Relaxed structures: Pm-3m SrHg(110) on Fm-3m SrF2(110)

3 cells of SrHg(110) on 3 of SrF2(110), with [1-11] along [1-1-2]; the film is strained by +3.4% and +3.4% in the plane and −1.9% along its normal. The learned potential PET-MAD placed the film on the substrate, for up to three pairs of terminations. DFT then relaxed up to 6 Å on each side of the interface, with the rest of the substrate held and the rest of the film rigid, and the same atoms of each slab alone.

The interface (54 F, 15 Hg and 42 Sr atoms), relaxed in r2SCAN+rVV10:
111
Lattice="4.0827 5.7739 0 -8.1655 5.7739 0 0 0 43.2" pbc="T T F"
F -6.123 4.419 6.623
F -2.04 4.419 6.623
F 2.042 4.419 6.623
F -6.123 7.128 6.63
F -2.04 7.128 6.63
F 2.042 7.128 6.63
Sr 0 0 6.758
Sr -4.083 5.774 6.758
Sr 0 5.774 6.758
Sr -2.042 2.887 8.582
Sr 2.04 2.887 8.582
Sr -2.042 8.661 8.582
F 0.001 1.447 8.67
F -4.082 4.326 8.669
F 0.001 4.326 8.669
F -4.082 7.221 8.67
F 0.001 7.221 8.67
F -4.082 10.1 8.669
Sr -0.001 0 10.707
F -2.041 1.446 10.673
F -2.041 4.326 10.671
F 2.042 4.326 10.671
Sr -4.083 5.774 10.707
Sr -0.001 5.774 10.707
F -6.124 7.22 10.673
F -2.041 7.22 10.673
F -2.041 10.1 10.671
F 0 1.444 12.728
Sr -2.041 2.887 12.728
Sr 2.041 2.887 12.728
F -4.083 4.33 12.728
F 0 4.33 12.728
F -4.083 7.217 12.728
F 0 7.217 12.728
Sr -2.041 8.661 12.728
F -4.083 10.104 12.728
Sr 0 0 14.77
F -2.041 1.444 14.77
F -6.124 4.33 14.77
F -2.041 4.33 14.77
F 2.041 4.33 14.77
Sr -4.083 5.774 14.77
Sr 0 5.774 14.77
F -6.124 7.217 14.77
F -2.041 7.217 14.77
F 0 1.444 16.811
Sr -2.041 2.887 16.811
Sr 2.041 2.887 16.811
F -4.083 4.33 16.811
F 0 4.33 16.811
F -4.083 7.217 16.811
F 0 7.217 16.811
Sr -2.041 8.661 16.811
F -4.083 10.104 16.811
F 2.037 4.329 18.849
Sr -4.089 5.768 18.84
Sr -0.011 5.771 18.838
F -6.129 7.213 18.849
F 2.036 7.205 18.845
Sr -4.084 11.54 18.839
F -2.049 4.323 18.855
F -2.05 7.215 18.859
F -2.047 10.096 18.862
F -0.011 1.431 20.885
Sr -2.058 2.864 20.884
Sr 2.034 2.883 20.879
F -4.106 4.315 20.879
F -0.009 4.315 20.873
F -4.089 7.209 20.884
F -0.02 7.206 20.881
Sr -2.054 8.649 20.933
F -4.086 10.093 20.881
F -2.058 4.256 22.918
F 2.045 4.31 22.942
Sr -0.051 5.747 22.879
Sr -4.1 5.754 22.877
F -6.139 7.248 22.924
F 2.003 7.188 22.942
Sr -4.076 11.534 22.888
F -2.042 7.237 23.003
F -2.079 10.056 23.023
Sr -1.972 2.77 25.007
Sr 1.946 2.92 24.974
Sr -2.083 8.66 25.243
Hg -3.842 5.625 25.952
Hg -0.402 5.378 26.1
Hg -7.856 6.081 26.175
Hg -0.16 2.729 28.183
Sr 1.906 5.573 28.34
Hg -2.876 10.206 28.346
Sr -3.646 3.579 28.441
Hg -1.687 6.575 28.38
Sr -4.976 7.425 28.39
Sr 0.468 0.725 31.014
Hg 2.509 3.612 31.014
Sr -0.893 4.574 31.014
Hg -4.295 5.536 31.014
Hg 1.148 7.461 31.014
Sr -2.254 8.423 31.014
Sr -3.615 3.61 33.716
Sr 1.828 5.534 33.716
Sr -4.976 7.459 33.716
Hg -0.22 2.648 33.792
Hg -1.581 6.497 33.792
Hg -2.942 10.346 33.792
Hg 2.505 3.611 36.353
Hg -4.3 5.536 36.353
Hg 1.144 7.46 36.353
Sr 0.468 0.723 36.485
Sr -0.893 4.572 36.485
Sr -2.254 8.421 36.485

The strained slab of Pm-3m SrHg(110) alone (15 Hg and 15 Sr atoms), relaxed in r2SCAN+rVV10:
30
Lattice="4.0827 5.7739 0 -8.1655 5.7739 0 0 0 24" pbc="T T F"
Sr 0.401 0.585 6.53
Sr -0.96 4.434 6.53
Sr -2.321 8.283 6.53
Hg 2.44 3.473 6.662
Hg -4.365 5.398 6.662
Hg 1.079 7.322 6.662
Hg -0.283 2.511 9.226
Hg -1.644 6.36 9.226
Hg -3.005 10.209 9.226
Sr -3.684 3.469 9.298
Sr 1.76 5.394 9.298
Sr -5.045 7.319 9.298
Sr 0.399 0.585 11.998
Hg 2.44 3.472 11.998
Sr -0.962 4.434 11.998
Hg -4.365 5.397 11.998
Hg 1.079 7.321 11.998
Sr -2.323 8.283 11.998
Sr -3.684 3.47 14.7
Sr 1.759 5.395 14.7
Sr -5.045 7.319 14.7
Hg -0.289 2.508 14.776
Hg -1.65 6.357 14.776
Hg -3.011 10.206 14.776
Hg 2.435 3.471 17.337
Hg -4.369 5.396 17.337
Hg 1.075 7.321 17.337
Sr 0.399 0.583 17.47
Sr -0.962 4.432 17.47
Sr -2.323 8.281 17.47
